Relaxed structures: amorphous Ta45Al35La20 oxide

A learned potential made each cell by melting and quenching, and set its density. DFT then relaxed only the atoms.

A cell of the glass (Al9La5O51Ta12), relaxed in r2SCAN:
77
Lattice="10.165 0 0 0 10.165 0 0 0 10.165" pbc="T T T"
O 8.802 1.509 0.032
O 0.975 9.119 0.366
O 4.018 8.383 0.464
Ta 4.033 4.132 0.651
O 2.428 5.016 0.743
La 2.552 0.919 1.215
Ta 0.581 4.593 1.443
O 10.104 6.408 1.41
O 5.469 4.506 1.841
Ta 0.604 8.24 1.905
O 1.047 2.589 1.952
O 8.981 4.044 2.047
La 7.496 5.846 2.093
O 2.272 7.475 2.254
O 3.568 2.941 2.362
O 5.676 7.223 2.436
Ta 4.116 8.108 2.426
O 8.845 8.389 2.531
O 4.467 9.99 2.526
La 8.844 1.86 2.621
O 6.383 2.061 2.768
O 0.995 9.875 2.961
O 1.44 4.791 3.183
Al 5.358 3.483 3.329
Al 5.794 0.563 3.374
Ta 2.035 3.124 3.876
O 7.038 9.61 4.032
O 6.553 4.514 4.166
O 3.716 8.032 4.292
O 0.155 2.515 4.368
Ta 8.517 8.303 4.433
O 2.537 1.208 4.45
O 8.054 6.535 4.476
O 3.993 3.609 4.6
O 0.144 8.436 4.838
Al 1.307 9.959 4.798
O 5.304 1.056 4.994
O 8.1 1.451 5.269
Al 6.724 5.601 5.516
O 1.803 3.86 5.694
Al 3.742 0.673 5.794
O 5.639 6.98 5.774
Al 9.675 1.962 5.936
O 2.607 9.41 5.988
Ta 6.828 0.273 6.1
O 0.396 0.493 6.205
Ta 4.002 7.722 6.153
O 3.144 5.983 6.316
O 7.862 8.763 6.348
Ta 3.652 4.108 6.467
O 5.546 4.509 6.815
O 5.019 9.584 6.76
O 3.644 2.054 6.899
O 7.749 5.781 7.029
O 9.648 2.927 7.406
La 0.617 5.037 7.522
O 7.215 0.982 7.721
O 9.979 7.256 7.846
O 3.34 7.953 8.001
O 2.688 3.928 8.144
La 1.194 9.329 8.085
Ta 8.096 7.593 8.2
O 6.145 7.854 8.413
Al 2.892 2.069 8.514
Ta 6.594 4.952 8.521
O 3.333 0.269 8.884
Ta 4.726 9.059 9.033
O 1.249 1.585 9.079
Al 9.864 2.472 9.142
O 7.23 3.441 9.093
O 8.533 9.174 9.072
Al 7.599 0.52 9.384
O 4.975 5.172 9.499
O 7.779 6.216 9.557
O 0.154 4.086 9.742
O 6.007 0.022 9.892
O 3.852 2.471 9.977

A cell of the glass (Al10La6O54Ta12), relaxed in r2SCAN:
82
Lattice="10.3941 0 0 0 10.3941 0 0 0 10.3941" pbc="T T T"
O 4.703 9.521 0.045
O 7.685 1.899 0.324
O 3.382 1.538 0.596
La 8.075 6.846 0.61
O 1.527 4.15 0.667
O 1.954 9.587 0.737
Al 2.841 5.325 0.847
O 2.037 6.9 0.774
La 5.561 2.757 0.889
O 0.01 2.074 0.973
O 7.229 8.924 1.383
Ta 3.598 10.247 1.433
La 8.805 0.288 1.53
O 10.174 8.028 1.505
O 8.619 4.618 1.842
Ta 0.015 3.768 1.867
Al 1.062 7.096 2.297
O 5.24 0.841 2.415
O 5.776 4.705 2.505
O 4.645 8.528 2.454
O 3.186 5.318 2.572
O 0.519 5.526 2.784
O 7.248 6.852 2.811
Ta 6.527 8.65 3.174
O 3.044 10.363 3.326
O 0.283 3.059 3.515
Ta 7.459 4.786 3.471
O 1.966 8.003 3.477
O 7.704 10.079 3.647
O 4.358 2.926 3.662
O 7.632 2.961 3.786
Ta 4.285 4.782 3.939
Al 3.647 8.538 4.053
Ta 4.518 1.039 4.25
O 5.135 9.587 4.593
O 4.324 6.932 4.694
O 8.601 5.519 4.794
Al 1.008 8.746 4.769
O 0.239 10.352 4.828
O 5.973 5.055 5.011
O 10.236 7.497 4.966
La 0.574 4.856 5.099
O 6.959 7.752 5.159
O 2.93 1.547 5.283
O 3.042 4.586 5.489
La 8.043 1.594 5.614
O 2.497 9.029 5.71
Ta 1.257 1.123 5.904
O 5.542 1.501 5.893
Ta 8.7 7.163 6.117
O 0.213 2.589 6.181
Ta 5.616 6.654 6.201
O 7.688 3.308 7.05
O 9.823 5.888 7.032
O 9.024 8.809 6.988
Al 3.23 4.326 7.265
O 7.185 6.521 7.275
O 4.661 7.955 7.302
Al 2.836 9.367 7.415
O 1.583 0.384 7.593
Al 4.828 1.591 7.575
O 4.721 5.3 7.561
O 3.446 2.671 7.797
O 4.284 10.295 7.934
O 8.722 1.162 8.053
O 1.679 4.649 8.057
Al 8.782 9.853 8.365
Al 0.068 5.222 8.521
O 2.06 8.338 8.622
O 5.987 2.083 8.779
Ta 7.858 2.863 8.832
O 7.135 9.412 8.813
Ta 5.441 8.792 8.923
O 9.63 3.781 9.147
Al 5.424 5.369 9.218
La 1.552 2.335 9.472
O 10.231 6.629 9.59
O 6.876 4.466 9.67
O 5.792 7.056 9.66
O 9.834 9.476 9.718
Ta 0.899 8.222 10.093
O 4.162 4.746 10.277

A cell of the glass (Al9La5O51Ta12), relaxed in r2SCAN:
77
Lattice="10.165 0 0 0 10.165 0 0 0 10.165" pbc="T T T"
O 8.24 4.299 0.008
Ta 3.655 6.573 0.067
Al 6.814 8.193 0.175
O 3.454 8.402 0.168
O 0.534 2.699 0.362
O 8.411 7.73 0.683
Ta 4.814 2.82 0.846
O 4.042 0.938 0.861
O 3.314 3.894 0.943
Ta 2.17 9.849 1.389
O 6.451 1.476 1.534
O 6.058 4.087 1.47
O 5.95 8.882 1.537
La 8.853 1.13 1.676
Al 7.748 4.519 1.716
O 0.818 8.636 1.688
O 3.698 6.323 1.934
O 0.381 6.014 1.966
La 1.325 4.027 2.212
O 1.359 1.106 2.331
Ta 9.382 7.414 2.273
Ta 5.283 0.198 2.382
O 7.915 6.025 2.635
O 8.792 3.384 2.67
O 8.674 9.368 2.912
O 3.449 9.707 2.862
O 4.485 2.213 3.318
Ta 3.904 6.229 3.829
O 5.953 0 4.122
O 2.471 5.005 4.247
O 9.148 1.206 4.255
O 9.427 7.553 4.255
Al 9.111 3.012 4.448
O 5.313 4.905 4.353
O 5.342 7.462 4.433
La 2.414 1.232 4.5
O 0.857 3.087 4.496
Al 5.408 3.151 4.547
O 2.778 7.522 4.459
Ta 9.079 9.517 4.846
La 7.544 6.173 5.003
O 7.085 2.704 5.071
O 0.81 9.505 5.305
O 9.333 4.586 5.385
Al 1.056 4.772 5.494
O 7.492 8.556 5.603
Ta 5.508 9.021 5.658
Al 2.098 8.324 5.848
O 3.579 9.588 5.825
O 4.416 2.978 6.087
O 1.071 6.634 6.207
Al 7.144 1.609 6.536
O 8.516 0.42 6.661
O 5.799 0.462 6.774
O 2.101 4.344 6.906
O 5.258 7.785 7.154
O 7.086 5.512 7.529
Ta 3.592 3.552 7.63
O 2.263 8.353 7.646
O 7.329 2.761 7.825
O 9.919 3.008 7.904
O 2.472 1.967 7.965
Ta 0.773 7.039 8.046
O 9.645 8.363 8.044
Al 5.673 6.36 8.088
O 9.76 5.593 8.197
Ta 8.389 4.222 8.343
Al 8.499 9.69 8.25
O 4.216 5.352 8.438
La 3.919 10.008 8.445
Ta 0.68 1.792 8.99
O 6.994 9.298 9.027
O 4.774 2.77 9.122
O 9.345 0.666 9.348
O 1.931 6.346 9.549
O 1.811 0.263 9.753
O 5.649 6.905 9.788

A cell of the glass (Al9La5O51Ta12), relaxed in r2SCAN:
77
Lattice="10.165 0 0 0 10.165 0 0 0 10.165" pbc="T T T"
Al 9.1 0.18 0.124
O 9.217 1.996 0.105
O 1.923 5.391 0.152
O 9.892 6.79 0.242
Al 2.529 3.711 0.37
O 7.522 9.594 0.427
O 4.276 3.52 0.568
O 5.145 1.071 1.095
O 4.67 6.039 1.137
O 2.517 8.184 1.248
Al 8.63 3.108 1.434
O 6.802 3.461 1.356
O 5.298 8.597 1.533
O 9.399 4.674 1.609
O 9.856 9.655 1.557
Ta 0.824 5.669 1.793
O 1.816 3.668 1.964
La 8.021 7.797 1.975
Ta 4.052 7.353 2.313
Al 1.232 8.856 2.322
Ta 5.295 2.402 2.395
O 0.331 7.344 2.733
O 9.09 2.264 2.868
O 2.583 5.982 2.904
Al 9.407 0.591 3.278
O 3.864 1.208 3.307
O 0.963 0.167 3.412
O 4.376 3.746 3.472
O 7.929 9.767 3.512
O 6.477 1.786 3.62
Ta 2.461 4.018 3.833
O 2.737 8.761 3.779
O 0.658 4.861 3.88
O 4.892 7.054 3.993
O 8.081 7.142 4.252
Ta 2.624 0.475 4.407
O 1.8 2.38 4.572
Ta 6.998 0.39 5.081
O 9.179 1.071 5.121
La 9.426 3.367 5.097
O 5.52 9.461 5.201
La 1.583 6.976 5.35
O 7.359 4.644 5.473
O 2.913 4.847 5.499
Al 4.923 7.841 5.581
Ta 7.955 6.354 5.861
O 0.63 9.136 6.07
O 3.094 0.548 6.242
O 6.521 1.962 6.188
La 5.037 4.309 6.35
O 9.712 5.752 6.264
O 7.893 9.594 6.522
O 6.133 6.865 6.559
O 3.512 7.588 6.561
Ta 9.667 0.124 6.913
O 0.952 1.549 7.404
O 8.803 2.08 7.62
O 3.972 2.755 7.69
Al 7.066 2.151 7.869
O 8.167 6.846 7.936
O 1.193 6.91 7.923
Ta 2.865 1.364 8.005
Al 6.418 6.87 8.479
O 6.542 3.669 8.619
O 4.943 5.659 8.581
O 9.951 4.295 8.688
Ta 9.859 6.132 8.651
O 6.364 0.876 8.791
Al 0.031 2.535 8.758
O 9.719 9.805 8.756
O 5.512 8.279 8.939
La 3.177 7.465 8.991
O 3.625 0.017 9.082
O 1.816 2.504 9.442
Ta 5.684 9.873 10.041
Ta 5.762 4.661 10.104
O 6.998 6.122 10.123

A cell of the glass (Al10La6O54Ta12), relaxed in r2SCAN:
82
Lattice="10.3941 0 0 0 10.3941 0 0 0 10.3941" pbc="T T T"
La 1.431 5.776 0.25
O 0.921 1.066 0.317
O 7.098 8.327 0.314
O 3.63 6.516 0.781
O 9.788 7.217 0.789
Ta 8.451 3.864 0.913
Ta 2.33 2.4 0.991
O 8.816 1.952 1.085
O 2.301 8.784 1.302
O 3.918 1.658 1.38
O 6.614 3.685 1.448
O 5.062 9.2 1.504
O 2.411 4.121 1.72
O 0.115 9.648 1.736
Al 10.165 1.022 1.792
Al 3.875 7.866 1.9
Al 6.686 8.251 2.11
O 9.345 4.833 2.188
La 6.072 1.412 2.311
O 1.107 1.995 2.523
Al 9.462 6.644 2.467
O 5.427 7.016 2.54
O 0.863 6.556 2.813
O 7.356 9.734 2.788
O 7.752 6.938 2.889
Ta 1.282 8.543 3.031
O 9.54 0.924 3.507
O 2.987 7.814 3.47
O 9.766 8.25 3.796
Al 8.774 9.765 3.792
La 2.381 4.963 4.009
Ta 6.221 5.939 4.028
O 4.694 4.92 4.118
O 1.416 10.049 4.198
O 5.242 1.372 4.428
O 7.568 4.608 4.357
Ta 0.816 1.515 4.514
O 2.566 2.274 4.607
O 10.317 3.286 4.719
O 6.194 7.019 5.512
O 8.371 9.912 5.468
Ta 8.7 3.672 5.635
O 7.763 2.122 5.735
Ta 4.036 1.619 5.812
O 1.424 5.808 5.916
O 3.223 0.05 6.33
La 8.764 7.787 6.298
O 0.58 0.976 6.357
Al 7.25 0.447 6.492
O 8.295 5.365 6.691
O 3.544 3.162 6.785
O 3.527 7.545 6.777
O 0.868 8.385 6.753
Al 1.613 9.984 6.9
O 6.62 9.155 6.987
O 5.634 1.375 7.107
O 9.609 3.521 7.367
Ta 1.879 6.767 7.41
Ta 5.301 7.842 7.396
O 7.897 0.908 8.093
O 5.867 6.348 8.249
O 0.314 5.834 8.343
Al 3.373 3.742 8.391
Ta 8.976 5.135 8.53
O 2.957 5.448 8.51
O 8.584 7.152 8.49
O 1.606 10.365 8.63
La 10.057 1.716 8.723
Ta 6.388 1.974 8.811
O 4.802 8.799 8.954
O 4.97 3.322 9.087
O 7.674 3.278 9.158
O 1.635 7.806 9.285
O 2.263 3.025 9.559
O 9.636 9.438 9.626
O 9.968 3.989 9.971
Al 8.699 7.966 10.031
O 6.11 0.741 10.208
O 7.901 5.466 10.216
Ta 1.051 9.371 10.173
Al 5.703 9.405 10.273
La 5.44 5.428 10.353

A cell of the glass (Al9La5O51Ta12), relaxed in r2SCAN:
77
Lattice="10.165 0 0 0 10.165 0 0 0 10.165" pbc="T T T"
Ta 3.521 5.156 0.109
O 1.313 7.479 0.209
La 6.012 1.066 0.324
Ta 6.531 7.631 0.29
O 0.378 10.148 0.412
O 4.757 6.652 0.653
O 1.957 4.927 0.985
La 9.813 5.733 1.042
O 7.104 9.149 1.317
La 10.109 2.013 1.627
Ta 1.028 8.798 1.554
O 6.943 6.519 1.933
O 4.287 4.66 2.052
O 9.495 7.938 2.068
O 2.682 9.533 2.084
O 2.176 2.484 2.42
O 5.4 2.482 2.701
O 8.327 3.525 2.655
Ta 5.294 6.148 2.748
Al 8.312 9.203 2.699
O 7.764 0.891 2.775
O 10.123 10.033 3.09
O 10.088 5.271 3.329
O 4.476 7.658 3.305
Ta 3.387 3.423 3.354
O 1.801 7.585 3.481
Ta 7.043 2.412 3.561
Al 3.187 8.885 3.667
O 10.084 2.315 4.219
O 2.508 4.786 4.213
O 7.405 8.798 4.189
O 5.716 5.162 4.275
Al 9.338 3.985 4.362
O 4.43 9.882 4.613
Ta 0.927 6.338 4.683
O 3.722 2.278 4.84
O 2.051 9.906 4.82
Ta 0.287 0.599 4.872
Al 6.136 9.809 5.008
O 7.775 3.478 5.126
O 9.673 7.443 5.076
O 6.571 1.37 5.273
O 0.116 4.671 5.725
Al 8.217 8.234 5.8
O 9.097 10.009 5.847
Ta 3.207 0.911 6.043
Al 5.958 5.505 5.986
O 7.565 6.24 6.313
O 1.825 6.669 6.398
O 4.864 6.811 6.424
O 1.267 1.344 6.461
O 6.536 8.965 6.504
Al 7.09 2.554 6.625
O 5.812 3.974 6.856
O 4.081 9.876 7.182
O 3.365 2.381 7.402
O 8.689 2.359 7.469
La 1.173 3.724 7.503
O 8.703 8.148 7.569
Ta 5.058 8.221 7.641
O 1.148 8.956 7.92
Al 4.842 3.071 8.048
Ta 8.275 6.336 8.121
O 6.151 1.896 8.186
Ta 1.678 7.245 8.207
La 9.476 0.047 8.335
O 0.04 6.019 8.409
O 2.684 5.284 8.594
O 6.325 6.88 8.586
O 3.48 7.71 8.594
O 7.944 4.654 9.041
Al 8.566 3.026 9.096
O 5.701 9.108 9.412
O 0.067 3.229 9.662
O 4.483 3.595 9.711
O 8.321 7.212 9.946
O 8.126 1.682 10.156
